Relaxed crystal structures

Bi2InS4Cl (C2/m), relaxed in vdW-DF3-opt2:
{"group": "C2/m", "cell": {"a": 12.385, "b": 3.922, "c": 8.398, "beta": 114.42}, "sites": [["Bi", "4i", 0.2021, 0, 0.7201], ["In", "2a", 0, 0, 0], ["S", "4i", 0.1612, 0, 0.3207], ["S", "4i", 0.3737, 0, 0.0556], ["Cl", "2d", 0, 0.5, 0.5]]}

Cs2AgBiCl6 (Fm-3m), relaxed in vdW-DF3-opt2:
{"group": "Fm-3m", "cell": {"a": 10.726}, "sites": [["Cs", "8c", 0.25, 0.25, 0.25], ["Ag", "4b", 0.5, 0.5, 0.5], ["Bi", "4a", 0, 0, 0], ["Cl", "24e", 0.2522, 0, 0]]}

Cs2NaBiCl6 (Fm-3m), relaxed in vdW-DF3-opt2:
{"group": "Fm-3m", "cell": {"a": 10.779}, "sites": [["Cs", "8c", 0.25, 0.25, 0.25], ["Na", "4b", 0.5, 0.5, 0.5], ["Bi", "4a", 0, 0, 0], ["Cl", "24e", 0.2503, 0, 0]]}

NaBiCl6 (R-3), relaxed in vdW-DF3-opt2:
{"group": "R-3", "cell": {"a": 6.409, "c": 18.058}, "sites": [["Bi", "3a", 0, 0, 0], ["Na", "3b", 0, 0, 0.5], ["Cl", "18f", 0.3397, 0.3052, 0.0801]]}

CsBiCl6 (R-3), relaxed in vdW-DF3-opt2:
{"group": "R-3", "cell": {"a": 9.595, "c": 8.89}, "sites": [["Bi", "3a", 0, 0, 0], ["Cs", "3b", 0, 0, 0.5], ["Cl", "18f", 0.1815, 0.2338, 0.168]]}

TlBiCl6 (C2), relaxed in vdW-DF3-opt2:
{"group": "C2", "cell": {"a": 6.773, "b": 11.744, "c": 6.291, "beta": 110.64}, "sites": [["Tl", "2a", 0, 0.1667, 0], ["Bi", "2a", 0, 0.8349, 0], ["Cl", "4c", 0.2367, 0.0067, 0.2619], ["Cl", "4c", 0.2369, 0.1688, 0.7483], ["Cl", "4c", 0.2536, 0.8255, 0.7438]]}

AgBiCl6 (C2), relaxed in vdW-DF3-opt2:
{"group": "C2", "cell": {"a": 7.054, "b": 11.072, "c": 6.657, "beta": 116.56}, "sites": [["Ag", "2a", 0, 0.1667, 0], ["Bi", "2a", 0, 0.8064, 0], ["Cl", "4c", 0.2352, 0.0228, 0.2406], ["Cl", "4c", 0.2439, 0.157, 0.7253], ["Cl", "4c", 0.2618, 0.8179, 0.779]]}

BiBrCl6 (C2), relaxed in vdW-DF3-opt2:
{"group": "C2", "cell": {"a": 7.659, "b": 11.36, "c": 6.688, "beta": 121.91}, "sites": [["Br", "2a", 0, 0.1667, 0], ["Bi", "2a", 0, 0.8006, 0], ["Cl", "4c", 0.2588, 0.0256, 0.2236], ["Cl", "4c", 0.2593, 0.1573, 0.7008], ["Cl", "4c", 0.241, 0.8214, 0.7891]]}

TlBiCl6 (C2/m), relaxed in vdW-DF3-opt2:
{"group": "C2/m", "cell": {"a": 13.715, "b": 3.913, "c": 9.706, "beta": 119.73}, "sites": [["Tl", "2a", 0, 0, 0], ["Bi", "2c", 0, 0, 0.5], ["Cl", "4i", 0.9024, 0, 0.176], ["Cl", "4i", 0.6377, 0, 0.1661], ["Cl", "4i", 0.6493, 0, 0.5338]]}

TlBiCl6 (C2/m), relaxed in vdW-DF3-opt2:
{"group": "C2/m", "cell": {"a": 11.518, "b": 5.345, "c": 7.814, "beta": 109.66}, "sites": [["Tl", "2a", 0, 0, 0], ["Bi", "2c", 0, 0, 0.5], ["Cl", "2b", 0, 0.5, 0], ["Cl", "2d", 0, 0.5, 0.5], ["Cl", "4i", 0.8315, 0, 0.1543], ["Cl", "4i", 0.1704, 0, 0.3247]]}

TlBiBrCl5 (C2/m), relaxed in vdW-DF3-opt2:
{"group": "C2/m", "cell": {"a": 11.594, "b": 5.458, "c": 7.832, "beta": 109.77}, "sites": [["Tl", "2a", 0, 0, 0], ["Bi", "2c", 0, 0, 0.5], ["Br", "2b", 0, 0.5, 0], ["Cl", "2d", 0, 0.5, 0.5], ["Cl", "4i", 0.8316, 0, 0.1559], ["Cl", "4i", 0.1702, 0, 0.3274]]}

TlBiCl6 (R-3), relaxed in vdW-DF3-opt2:
{"group": "R-3", "cell": {"a": 6.475, "c": 18.024}, "sites": [["Bi", "3a", 0, 0, 0], ["Tl", "3b", 0, 0, 0.5], ["Cl", "18f", 0.3576, 0.3432, 0.0847]]}

TlBiCl6 (C2/m), relaxed in vdW-DF3-opt2:
{"group": "C2/m", "cell": {"a": 6.619, "b": 10.838, "c": 6.604, "beta": 107.47}, "sites": [["Tl", "2a", 0, 0, 0], ["Bi", "2d", 0, 0.5, 0.5], ["Cl", "4i", 0.2554, 0, 0.7572], ["Cl", "8j", 0.2342, 0.1695, 0.2429]]}
